Relaxed structures from a DFT study of N on O's site in amorphous Ga-Zn oxide (Ga:Zn = 2:1)

They can include metastable forms and reference structures, such as a clean host or a free molecule. Learned potentials proposed many of the starting structures, and made any amorphous part.

A periodic cell (Ga48NO95Zn24, charge +1), relaxed in r2SCAN:
168
Lattice="12.9388 0 0 0 12.9388 0 0 0 12.9388" pbc="T T T"
O 7.477 1.322 0.038
Zn 0.347 2.888 0.046
O 3.742 5.354 0.137
O 1.252 8.751 0.105
Ga 5.356 4.443 0.217
O 4.29 8.284 0.264
Zn 3.754 12.698 0.444
O 8.889 4.843 0.514
Ga 9.165 0.836 0.588
O 6.925 9.426 0.898
Ga 5.134 9.814 0.85
O 11.742 10.106 1.038
Zn 10.397 3.679 1.109
O 6.078 5.907 1.093
O 5.19 2.925 1.196
Ga 9.919 6.251 1.22
Ga 0.928 7.336 1.229
O 1.867 12.408 1.333
Ga 6.256 1.444 1.4
Ga 4.343 6.804 1.354
O 10.338 1.896 1.597
Ga 10.53 11.535 1.557
O 9.68 7.936 1.734
O 5.028 0.148 1.75
O 0.284 2.564 1.953
O 8.877 12.525 1.982
O 2.51 7.047 2.122
O 12.044 12.493 2.25
O 12.445 7.455 2.348
Zn 8.212 9.088 2.281
O 10.697 5.056 2.42
Ga 11.208 8.86 2.366
Ga 11.867 1.37 2.467
O 4.755 9.91 2.615
O 9.799 10.268 2.74
O 2.844 4.133 2.781
Ga 0.809 11.858 2.754
Zn 6.559 5.555 2.958
O 7.14 1.441 3.09
Zn 4.413 3.184 3.06
Ga 1.146 3.554 3.237
O 4.781 6.607 3.231
O 1.166 10.046 3.175
Zn 3.047 10.051 3.313
Ga 2.588 5.841 3.523
Ga 7.901 12.71 3.52
O 8.225 6.205 3.65
Zn 4.74 12.824 3.661
O 0.797 5.258 3.778
O 5.928 4.042 3.921
Ga 9.553 4.972 3.892
O 7.397 9.061 4.019
Ga 5.862 10.034 4.131
O 6.427 11.791 4.142
Zn 12.352 6.514 4.169
O 11.532 9.158 4.243
O 11.826 1.683 4.272
O 3.438 11.623 4.371
O 0.939 12.622 4.427
O 4.681 1.697 4.466
Ga 6.522 2.464 4.538
O 8.916 3.375 4.479
Zn 9.961 10.205 4.637
Ga 0.356 9.286 4.717
Zn 10.022 1.866 4.806
O 9.103 0.155 4.862
O 1.404 2.732 4.875
Ga 4.739 7.173 4.978
Zn 7.775 7.495 5.041
O 10.778 5.774 5.062
O 4.642 9.024 5.195
Ga 0.409 1.196 5.279
O 3.128 6.268 5.274
O 0.651 7.588 5.385
Ga 2.24 11.719 5.756
O 6.191 6.777 6.009
Zn 3.743 1.684 6.141
O 0.92 10.409 6.052
O 9.15 10.749 6.189
O 6.974 2.262 6.305
Zn 8.554 3.375 6.494
Ga 9.868 6.23 6.542
O 9.161 7.921 6.464
O 2.007 0.499 6.62
Ga 1.203 3.549 6.565
Ga 1.845 6.653 6.58
Ga 9.203 12.567 6.621
O 8.337 5.189 6.819
O 9.793 1.982 6.881
O 12.886 2.117 6.946
O 2.966 3.242 7.019
O 0.55 5.222 7.037
Zn 4.138 9.242 7.106
O 3.452 11.024 7.116
O 10.952 12.659 7.379
Ga 6.687 5.793 7.473
Ga 9.169 9.455 7.487
O 4.832 0.813 7.586
O 2.43 8.158 7.582
Zn 0.923 9.323 7.635
Ga 6.606 1.283 7.809
Ga 11.272 1.55 7.797
O 7.706 12.685 7.758
O 10.633 5.646 8.112
O 5.63 4.501 8.22
O 2.903 5.747 8.179
Ga 4.103 12.228 8.305
Ga 1.527 0.831 8.398
Ga 3.788 4.171 8.383
O 10.695 9.924 8.395
Ga 12.442 5.918 8.462
O 12.804 7.694 8.482
O 4.872 8.077 8.498
O 7.704 9.783 8.533
Ga 11.643 11.58 8.748
O 7.544 6.675 8.891
O 0.177 10.426 9.035
Ga 3.311 7.308 9.088
Ga 7.252 11.457 9.122
O 12.831 0.371 9.204
O 1.735 2.391 9.328
Ga 9.262 6.175 9.344
Zn 6.604 8.319 9.263
O 2.619 12.598 9.341
O 5.381 11.454 9.406
O 6.995 1.989 9.468
Ga 11.721 8.808 9.457
N 11.911 1.544 9.596
O 10.211 7.628 9.905
Zn 0.101 3.146 10.04
Zn 6.075 3.594 9.954
O 4.08 3.393 10.108
O 12.601 5.059 10.109
Zn 1.731 11.011 10.105
O 10.883 11.978 10.35
O 3.146 9.682 10.423
O 9.023 4.825 10.559
O 7.853 12.105 10.694
O 2.73 6.832 10.789
Ga 4.792 10.402 10.846
Ga 2.791 2.317 10.872
Zn 7.769 1.071 10.972
O 6.199 9.206 10.959
Ga 11.239 0.586 11.277
Zn 10.037 3.459 11.287
O 11.822 9.005 11.288
Zn 9.443 11.276 11.38
O 9.687 1.656 11.568
O 1.669 3.624 11.713
O 6.422 4.42 11.655
Ga 10.151 8.086 11.71
O 0.761 11.34 11.779
Ga 2.358 5.384 11.902
Ga 12.228 5.563 11.888
O 8.246 7.199 11.932
Zn 2.812 8.474 11.929
Ga 7.904 5.417 12.012
O 2.732 0.892 12.057
O 9.154 9.575 12.087
Ga 7.464 8.844 12.212
O 12.712 1.114 12.334
O 11.619 3.877 12.413
Ga 12.852 9.892 12.525
O 10.967 6.667 12.609
O 4.589 11.089 12.563
Ga 1.163 12.904 12.626
O 0.818 5.951 12.841
O 10.297 12.425 12.832

A periodic cell (Ga48NO95Zn24, charge +1), relaxed in HSE06:
168
Lattice="12.9388 0 0 0 12.9388 0 0 0 12.9388" pbc="T T T"
O 7.489 1.306 0.058
Zn 0.344 2.884 0.05
O 3.746 5.348 0.125
O 1.243 8.735 0.09
Ga 5.362 4.448 0.215
O 4.29 8.28 0.277
Zn 3.758 12.693 0.443
O 8.902 4.842 0.484
Ga 9.171 0.831 0.611
O 6.931 9.411 0.887
Ga 5.146 9.803 0.853
O 11.746 10.106 1.034
Zn 10.404 3.682 1.111
O 6.061 5.9 1.111
O 5.209 2.931 1.192
Ga 9.92 6.253 1.194
Ga 0.93 7.327 1.219
O 1.866 12.417 1.33
Ga 6.262 1.448 1.409
Ga 4.338 6.793 1.353
O 10.354 1.898 1.589
Ga 10.543 11.537 1.568
O 9.688 7.928 1.73
O 5.019 0.172 1.752
O 0.278 2.572 1.962
O 8.9 12.54 2.022
O 2.508 7.026 2.106
O 12.454 7.46 2.337
Zn 8.22 9.081 2.275
O 12.057 12.495 2.253
O 10.681 5.07 2.407
Ga 11.214 8.857 2.352
Ga 11.87 1.369 2.472
O 4.769 9.919 2.614
O 9.807 10.264 2.732
O 2.841 4.126 2.792
Ga 0.823 11.867 2.759
Zn 4.41 3.171 3.045
Zn 6.546 5.54 2.974
O 7.123 1.439 3.109
Ga 1.144 3.561 3.241
O 4.755 6.596 3.239
O 1.183 10.059 3.18
Zn 3.066 10.056 3.333
Ga 2.6 5.838 3.519
Ga 7.904 12.723 3.542
O 8.211 6.198 3.66
Zn 4.748 12.816 3.661
O 0.806 5.266 3.77
O 5.915 4.022 3.928
Ga 9.558 4.989 3.887
O 7.401 9.056 4.014
Ga 5.874 10.03 4.128
O 6.436 11.784 4.143
Zn 12.365 6.524 4.166
O 11.548 9.16 4.224
O 11.826 1.662 4.274
O 3.434 11.63 4.378
O 0.945 12.631 4.43
O 4.664 1.686 4.476
O 8.954 3.39 4.478
Ga 6.478 2.444 4.557
Zn 9.977 10.19 4.63
Ga 0.364 9.292 4.706
Zn 10.035 1.872 4.841
O 9.085 0.174 4.895
O 1.384 2.745 4.881
Ga 4.733 7.17 4.981
Zn 7.766 7.494 5.046
O 10.775 5.802 5.053
O 4.651 9.02 5.19
Ga 0.41 1.202 5.279
O 3.118 6.28 5.272
O 0.652 7.601 5.389
Ga 2.239 11.723 5.76
O 6.179 6.771 6.011
O 0.924 10.409 6.044
Zn 3.736 1.676 6.161
O 9.169 10.739 6.184
O 6.965 2.264 6.312
Zn 8.543 3.388 6.467
Ga 9.866 6.237 6.534
O 9.16 7.925 6.467
O 2.003 0.498 6.626
Ga 1.2 3.547 6.573
Ga 1.84 6.655 6.577
Ga 9.196 12.544 6.629
O 8.338 5.202 6.82
O 9.813 2.034 6.896
O 12.887 2.113 6.947
O 2.96 3.243 7.025
O 0.556 5.223 7.046
Zn 4.124 9.243 7.1
O 3.458 11.031 7.113
O 10.925 12.668 7.407
Ga 6.689 5.795 7.473
Ga 9.165 9.455 7.488
O 4.838 0.803 7.593
O 2.417 8.152 7.588
Zn 0.901 9.314 7.622
Ga 6.608 1.281 7.815
Ga 11.27 1.557 7.803
O 7.703 12.683 7.761
O 10.63 5.661 8.102
O 5.63 4.51 8.222
O 2.91 5.745 8.17
Ga 4.102 12.224 8.311
Ga 1.523 0.823 8.402
Ga 3.793 4.174 8.377
O 10.678 9.931 8.411
Ga 12.434 5.922 8.458
O 12.785 7.697 8.479
O 4.856 8.084 8.499
O 7.693 9.79 8.516
Ga 11.63 11.584 8.764
O 7.543 6.681 8.885
O 0.164 10.428 9.026
Ga 3.309 7.297 9.081
Ga 7.244 11.456 9.121
O 12.819 0.387 9.197
O 1.739 2.377 9.33
Ga 9.259 6.178 9.332
Zn 6.592 8.325 9.252
O 2.612 12.588 9.331
O 5.379 11.455 9.414
O 6.981 1.978 9.478
Ga 11.714 8.813 9.455
N 11.926 1.534 9.589
O 10.211 7.624 9.899
Zn 0.113 3.145 10.035
Zn 6.065 3.589 9.955
O 4.072 3.389 10.098
O 12.59 5.056 10.098
Zn 1.723 11.004 10.106
O 3.151 9.698 10.444
O 10.899 11.982 10.373
O 9.021 4.824 10.537
O 7.86 12.101 10.681
O 2.737 6.823 10.782
Ga 2.79 2.317 10.87
Ga 4.798 10.406 10.856
Zn 7.775 1.062 10.98
O 6.199 9.204 10.958
Ga 11.239 0.602 11.274
Zn 10.036 3.463 11.284
O 11.819 9.005 11.282
Zn 9.444 11.285 11.395
O 9.689 1.657 11.567
O 1.671 3.623 11.708
O 6.423 4.428 11.655
Ga 10.152 8.084 11.696
O 0.767 11.333 11.789
Ga 2.36 5.381 11.899
Ga 12.23 5.559 11.878
O 8.247 7.193 11.932
Zn 2.819 8.468 11.927
O 2.732 0.891 12.048
Ga 7.914 5.413 11.988
O 9.15 9.565 12.06
Ga 7.467 8.837 12.202
O 12.717 1.109 12.331
O 11.621 3.878 12.404
Ga 12.851 9.885 12.522
O 10.969 6.665 12.589
O 4.61 11.085 12.574
Ga 1.166 12.901 12.622
O 0.817 5.949 12.825
O 10.286 12.423 12.851

A periodic cell (Ga48NO95Zn24, net moment 1 μB), relaxed in r2SCAN:
168
Lattice="12.9388 0 0 0 12.9388 0 0 0 12.9388" pbc="T T T"
O 7.465 1.258 0.039
Zn 0.32 2.897 0.027
O 3.752 5.342 0.107
O 1.246 8.736 0.121
Ga 5.386 4.459 0.221
O 4.287 8.282 0.242
Zn 3.771 12.696 0.463
Ga 9.181 0.837 0.576
O 8.815 4.877 0.561
Ga 5.155 9.796 0.83
Zn 10.332 3.678 0.935
O 6.946 9.411 0.855
O 11.756 10.109 1.036
O 6.056 5.948 1.095
O 5.257 2.971 1.246
Ga 0.93 7.312 1.239
Ga 9.9 6.232 1.271
Ga 4.33 6.805 1.337
O 1.877 12.396 1.33
Ga 6.264 1.455 1.409
O 10.358 1.924 1.553
Ga 10.546 11.547 1.557
O 9.682 7.93 1.747
O 5.039 0.158 1.768
O 0.333 2.553 1.929
O 8.93 12.556 2.018
O 2.525 7.042 2.109
O 12.05 12.525 2.236
O 12.438 7.435 2.348
Zn 8.215 9.097 2.255
O 10.672 4.967 2.398
Ga 11.219 8.856 2.351
Ga 11.864 1.414 2.458
O 4.773 9.867 2.597
O 9.803 10.264 2.724
Ga 0.799 11.878 2.748
O 2.952 4.125 2.798
Zn 6.563 5.583 2.934
O 7.178 1.463 3.075
O 1.169 10.058 3.142
Zn 4.511 3.157 3.185
Ga 1.232 3.548 3.187
O 4.759 6.599 3.244
Zn 3.049 10.102 3.224
Ga 2.663 5.835 3.518
Ga 7.924 12.742 3.528
O 8.26 6.164 3.634
O 0.852 5.258 3.699
Zn 4.795 12.878 3.709
Ga 9.542 4.877 3.877
O 6.025 4.085 3.971
O 7.381 9.01 3.978
Ga 5.87 10.028 4.122
O 6.467 11.773 4.121
Zn 12.374 6.453 4.153
O 11.555 9.17 4.225
O 11.86 1.685 4.263
O 3.488 11.612 4.335
O 0.955 12.622 4.422
O 4.773 1.711 4.504
Ga 6.924 2.634 4.529
O 8.86 3.287 4.506
Zn 9.946 10.127 4.619
Ga 0.387 9.275 4.688
O 1.462 2.751 4.834
O 9.037 0.212 4.946
Zn 10.125 1.853 4.996
O 10.789 5.687 5.031
Ga 4.759 7.175 4.993
Zn 7.795 7.463 5.016
O 4.69 9.021 5.218
Ga 0.467 1.223 5.268
O 3.151 6.263 5.29
O 0.668 7.571 5.337
Ga 2.295 11.722 5.724
O 6.215 6.763 6.012
O 0.98 10.392 6.018
Zn 3.779 1.712 6.115
O 9.033 10.619 6.127
O 7.095 2.267 6.358
O 9.189 7.864 6.439
O 2.135 0.505 6.546
Ga 1.221 3.558 6.538
Ga 9.884 6.165 6.511
Ga 1.85 6.663 6.569
Ga 8.984 12.4 6.608
Zn 8.68 3.318 6.745
O 8.339 5.146 6.782
O 0.058 2.134 6.934
O 10.212 2.313 6.899
O 0.571 5.238 7.006
O 2.961 3.234 7.051
Zn 4.163 9.25 7.115
O 3.506 11.037 7.1
Ga 6.71 5.758 7.46
Ga 9.161 9.383 7.488
O 2.446 8.163 7.568
Zn 0.93 9.324 7.609
O 10.486 12.665 7.595
O 4.789 0.877 7.652
O 7.482 12.588 7.693
Ga 6.565 1.287 7.811
Ga 11.408 1.409 7.941
O 10.643 5.616 8.091
O 5.644 4.491 8.238
O 2.911 5.753 8.19
Ga 1.476 0.741 8.291
Ga 4.097 12.251 8.315
O 12.76 0.054 8.414
Ga 3.803 4.182 8.367
Ga 12.447 5.924 8.424
O 12.784 7.693 8.377
O 10.688 9.887 8.368
O 4.877 8.069 8.504
O 7.702 9.739 8.537
Ga 11.613 11.546 8.68
O 7.574 6.643 8.875
Ga 3.305 7.319 9.092
O 0.15 10.292 9.074
Ga 7.214 11.409 9.132
Ga 9.296 6.157 9.335
Zn 6.608 8.27 9.27
O 2.591 12.579 9.329
O 1.544 2.222 9.402
Ga 11.773 8.801 9.444
O 5.354 11.452 9.437
O 7.025 1.98 9.465
N 11.507 2.057 9.783
O 10.254 7.604 9.885
Zn 6.042 3.544 9.973
Zn 0.098 3.27 10.07
O 4.034 3.319 10.058
O 12.669 5.197 10.117
Zn 1.702 10.984 10.063
O 3.129 9.651 10.41
O 11.045 11.982 10.379
O 9.126 4.779 10.539
O 7.934 12.091 10.634
Ga 2.738 2.258 10.837
O 2.72 6.829 10.788
Ga 4.764 10.378 10.848
Zn 10.28 3.319 10.874
O 6.193 9.199 10.944
Zn 7.795 1.05 10.973
Ga 11.265 0.648 11.223
O 11.842 8.958 11.294
Zn 9.536 11.28 11.341
O 9.655 1.655 11.615
O 6.439 4.42 11.64
O 1.661 3.62 11.674
Ga 10.159 8.062 11.688
O 8.25 7.17 11.849
O 0.802 11.313 11.78
Ga 2.351 5.373 11.891
Ga 7.984 5.358 11.949
Ga 12.215 5.596 11.897
Zn 2.789 8.466 11.93
O 9.167 9.565 12.021
O 2.749 0.872 12.062
Ga 7.484 8.822 12.168
O 12.747 1.111 12.29
O 11.624 3.891 12.357
Ga 12.857 9.882 12.516
O 10.941 6.662 12.643
O 4.588 11.079 12.563
Ga 1.178 12.887 12.619
O 10.296 12.408 12.833
O 0.821 5.935 12.855

A periodic cell (Ga48NO95Zn24, net moment 1 μB), relaxed in HSE06:
168
Lattice="12.9388 0 0 0 12.9388 0 0 0 12.9388" pbc="T T T"
Zn 0.323 2.892 0.025
O 7.47 1.243 0.054
O 3.756 5.339 0.097
O 1.239 8.72 0.109
Ga 5.391 4.463 0.219
O 4.287 8.282 0.257
O 8.826 4.882 0.541
Zn 3.771 12.695 0.462
Ga 9.185 0.83 0.584
O 6.952 9.395 0.849
Ga 5.167 9.788 0.834
Zn 10.334 3.68 0.955
O 11.76 10.106 1.036
O 6.044 5.943 1.106
O 5.274 2.978 1.242
Ga 0.932 7.306 1.233
Ga 9.902 6.235 1.259
Ga 4.328 6.797 1.335
O 1.872 12.409 1.328
Ga 6.269 1.459 1.413
O 10.37 1.92 1.544
Ga 10.557 11.547 1.563
O 5.025 0.187 1.77
O 9.692 7.923 1.755
O 0.328 2.559 1.932
O 8.948 12.565 2.038
O 2.524 7.02 2.096
O 12.06 12.525 2.234
O 12.445 7.438 2.342
Ga 11.225 8.855 2.345
Zn 8.223 9.093 2.254
O 10.648 4.975 2.402
Ga 11.868 1.41 2.457
O 4.786 9.886 2.597
O 9.81 10.264 2.719
O 2.948 4.119 2.809
Ga 0.809 11.888 2.754
Zn 6.554 5.579 2.944
O 7.174 1.461 3.084
O 1.185 10.072 3.147
Zn 4.512 3.153 3.175
Ga 1.229 3.551 3.187
O 4.746 6.601 3.248
Zn 3.068 10.121 3.243
Ga 2.665 5.832 3.515
Ga 7.929 12.749 3.534
O 8.247 6.162 3.648
O 0.856 5.259 3.692
Zn 4.809 12.881 3.711
Ga 9.529 4.883 3.885
O 6.019 4.078 3.974
O 7.385 9.009 3.976
Ga 5.883 10.025 4.118
O 6.477 11.769 4.115
Zn 12.378 6.453 4.152
O 11.571 9.18 4.212
O 11.853 1.673 4.258
O 3.481 11.636 4.341
O 0.949 12.629 4.427
O 4.794 1.717 4.518
Ga 6.883 2.615 4.543
O 8.851 3.291 4.512
Zn 9.969 10.138 4.614
Ga 0.397 9.28 4.679
O 1.446 2.759 4.833
O 9.03 0.212 4.957
Zn 10.12 1.855 4.995
O 10.779 5.697 5.029
Ga 4.756 7.174 4.994
Zn 7.787 7.467 5.026
O 4.703 9.018 5.215
Ga 0.461 1.231 5.263
O 3.142 6.278 5.283
O 0.665 7.579 5.339
Ga 2.292 11.731 5.729
O 6.205 6.756 6.016
O 0.992 10.387 6.01
Zn 3.786 1.707 6.129
O 9.057 10.622 6.128
O 7.088 2.263 6.369
O 9.187 7.866 6.446
O 2.139 0.509 6.549
Ga 1.222 3.555 6.539
Ga 9.882 6.172 6.509
Ga 1.846 6.666 6.564
Ga 8.979 12.397 6.613
Zn 8.676 3.317 6.72
O 8.346 5.15 6.791
O 0.057 2.137 6.923
O 10.215 2.316 6.899
O 2.961 3.24 7.045
O 0.58 5.237 7.016
Zn 4.151 9.251 7.11
O 3.51 11.043 7.097
Ga 6.716 5.755 7.46
Ga 9.163 9.388 7.487
O 2.436 8.154 7.574
Zn 0.917 9.319 7.601
O 10.46 12.667 7.62
O 4.794 0.866 7.66
O 7.476 12.585 7.692
Ga 6.565 1.282 7.822
Ga 11.409 1.397 7.921
O 10.642 5.632 8.086
O 5.645 4.497 8.241
O 2.922 5.748 8.181
Ga 1.468 0.727 8.289
Ga 4.094 12.247 8.32
O 12.754 0.037 8.354
Ga 3.81 4.181 8.357
Ga 12.442 5.931 8.42
O 12.772 7.696 8.378
O 10.682 9.89 8.378
O 4.863 8.08 8.51
O 7.699 9.744 8.524
Ga 11.607 11.55 8.687
O 7.575 6.647 8.87
Ga 3.306 7.304 9.084
O 0.145 10.291 9.072
Ga 7.208 11.408 9.128
Ga 9.294 6.16 9.33
Zn 6.601 8.276 9.259
O 2.582 12.568 9.32
O 1.531 2.2 9.404
Ga 11.772 8.807 9.446
O 5.353 11.454 9.443
O 7.008 1.969 9.477
N 11.522 2.038 9.768
O 10.256 7.6 9.885
O 4.023 3.311 10.043
Zn 6.03 3.541 9.976
Zn 0.104 3.286 10.058
O 12.653 5.202 10.111
Zn 1.696 10.978 10.074
O 3.138 9.671 10.437
O 11.053 11.988 10.386
O 9.122 4.779 10.527
O 7.936 12.085 10.622
Ga 2.729 2.256 10.826
O 2.728 6.822 10.781
Zn 10.272 3.329 10.924
O 6.197 9.199 10.945
Ga 4.774 10.384 10.859
Zn 7.792 1.038 10.982
Ga 11.254 0.648 11.234
O 11.84 8.958 11.292
Zn 9.534 11.282 11.343
O 9.657 1.648 11.621
O 6.441 4.426 11.642
O 1.663 3.623 11.665
Ga 10.161 8.059 11.679
O 8.251 7.167 11.848
O 0.799 11.309 11.794
Ga 2.354 5.373 11.889
Ga 7.987 5.359 11.937
Ga 12.218 5.598 11.895
Zn 2.798 8.459 11.93
O 9.166 9.556 12.006
O 2.744 0.873 12.053
Ga 7.489 8.818 12.161
O 12.749 1.109 12.279
O 11.628 3.898 12.362
Ga 12.856 9.874 12.517
O 10.943 6.662 12.634
O 4.612 11.079 12.575
Ga 1.177 12.886 12.616
O 0.823 5.935 12.843
O 10.29 12.399 12.842

A periodic cell (Ga48NO95Zn24, charge -1), relaxed in r2SCAN:
168
Lattice="12.9388 0 0 0 12.9388 0 0 0 12.9388" pbc="T T T"
O 7.438 1.196 0.063
O 3.746 5.337 0.11
O 1.239 8.71 0.132
Ga 5.377 4.448 0.231
O 4.288 8.275 0.254
Zn 3.751 12.693 0.47
Ga 9.195 0.813 0.564
O 8.8 4.882 0.563
Zn 10.308 3.642 0.847
Ga 5.165 9.786 0.833
O 6.958 9.409 0.852
O 6.047 5.937 1.107
O 11.769 10.091 1.07
Ga 0.918 7.275 1.233
O 5.259 2.964 1.263
Ga 9.93 6.207 1.257
Ga 4.321 6.792 1.343
O 1.861 12.411 1.339
Ga 6.256 1.434 1.423
O 10.336 1.924 1.582
Ga 10.53 11.53 1.59
O 9.69 7.905 1.74
O 5.007 0.157 1.787
O 0.348 2.543 1.906
O 2.516 7.026 2.113
O 8.932 12.563 2.068
Zn 8.216 9.062 2.26
O 12.038 12.52 2.26
Ga 11.865 1.42 2.437
O 10.667 4.925 2.378
O 12.435 7.408 2.355
Ga 11.221 8.835 2.362
O 4.777 9.864 2.599
O 9.794 10.232 2.741
O 2.957 4.126 2.794
Ga 0.79 11.89 2.762
Zn 6.563 5.578 2.942
O 7.149 1.454 3.101
O 1.171 10.065 3.14
Zn 4.509 3.156 3.195
Ga 1.236 3.532 3.172
O 4.758 6.602 3.249
Zn 3.049 10.117 3.205
Ga 2.659 5.828 3.528
O 8.26 6.159 3.643
Ga 7.916 12.743 3.554
O 0.854 5.238 3.708
Zn 4.795 12.885 3.728
Ga 9.542 4.862 3.856
O 6.013 4.093 3.992
O 7.371 8.996 3.979
Ga 5.867 10.024 4.129
O 6.458 11.768 4.146
O 11.876 1.701 4.244
Zn 12.381 6.438 4.164
O 11.568 9.167 4.233
O 3.477 11.62 4.322
O 0.943 12.623 4.444
O 4.791 1.719 4.529
O 8.841 3.284 4.499
Ga 6.893 2.627 4.55
Zn 9.961 10.13 4.631
Ga 0.404 9.271 4.684
O 1.49 2.741 4.817
Zn 10.127 1.847 4.945
O 9.023 0.218 4.975
O 10.782 5.685 5.019
Ga 4.764 7.173 4.998
Zn 7.802 7.457 5.024
O 4.692 9.017 5.225
Ga 0.463 1.238 5.279
O 3.154 6.265 5.297
O 0.684 7.566 5.326
Ga 2.299 11.736 5.723
O 6.22 6.76 6.017
O 1.011 10.378 6.014
Zn 3.783 1.722 6.137
O 9.064 10.636 6.143
O 7.091 2.277 6.383
O 9.203 7.87 6.44
O 2.173 0.514 6.543
Ga 1.249 3.575 6.52
Ga 9.89 6.162 6.509
Ga 1.859 6.672 6.58
Ga 8.956 12.418 6.64
Zn 8.706 3.306 6.722
O 10.257 2.328 6.825
O 8.35 5.138 6.788
O 0.092 2.172 6.927
O 3.001 3.293 7.011
O 0.585 5.254 7.001
Zn 4.16 9.26 7.12
O 3.544 11.056 7.079
Ga 6.721 5.751 7.462
Ga 9.162 9.39 7.497
O 2.44 8.176 7.581
Zn 0.918 9.338 7.617
O 4.771 0.912 7.706
O 7.404 12.57 7.668
Ga 6.555 1.297 7.837
O 10.337 12.72 7.763
Ga 11.389 1.45 7.963
O 10.649 5.625 8.094
O 2.928 5.768 8.2
O 12.735 12.934 8.15
Ga 1.443 0.72 8.272
O 5.657 4.495 8.253
Ga 4.083 12.262 8.325
Ga 3.813 4.19 8.379
Ga 12.459 5.927 8.429
O 12.764 7.706 8.36
O 10.671 9.912 8.403
O 4.873 8.083 8.508
O 7.683 9.745 8.518
Ga 11.585 11.583 8.693
O 7.582 6.67 8.854
Ga 3.304 7.335 9.107
O 0.137 10.295 9.086
Ga 7.204 11.414 9.134
Ga 9.293 6.168 9.333
Zn 6.604 8.279 9.268
O 2.546 12.531 9.309
O 1.613 2.195 9.36
O 7.045 1.975 9.489
Ga 11.775 8.815 9.453
O 5.341 11.465 9.459
N 11.456 2.162 9.72
O 10.262 7.605 9.888
Zn 0.096 3.224 9.987
Zn 6.052 3.537 9.987
O 4.049 3.33 10.068
O 12.733 5.202 10.103
Zn 1.692 10.953 10.082
O 3.131 9.624 10.417
O 11.14 12.046 10.42
O 9.073 4.794 10.529
Zn 10.175 3.269 10.617
O 7.973 12.082 10.612
Ga 2.745 2.247 10.823
O 2.73 6.823 10.799
O 6.192 9.204 10.946
Ga 4.756 10.376 10.856
Zn 7.825 1.036 11.002
Ga 11.281 0.805 11.108
O 11.845 8.965 11.305
Zn 9.602 11.315 11.339
O 9.642 1.641 11.709
O 1.684 3.602 11.667
O 6.428 4.424 11.653
Ga 10.167 8.059 11.692
O 8.248 7.18 11.849
O 0.843 11.281 11.816
Ga 2.347 5.353 11.883
Ga 12.209 5.551 11.87
Zn 2.785 8.45 11.948
O 2.748 0.85 12.048
Ga 7.971 5.368 11.957
O 9.181 9.576 11.979
Ga 7.503 8.846 12.155
O 12.734 1.108 12.288
O 11.613 3.873 12.334
Ga 12.857 9.875 12.542
O 10.953 6.649 12.627
O 4.583 11.07 12.574
Ga 1.158 12.889 12.617
O 0.814 5.911 12.847
Zn 0.299 2.902 12.93
O 10.263 12.331 12.887
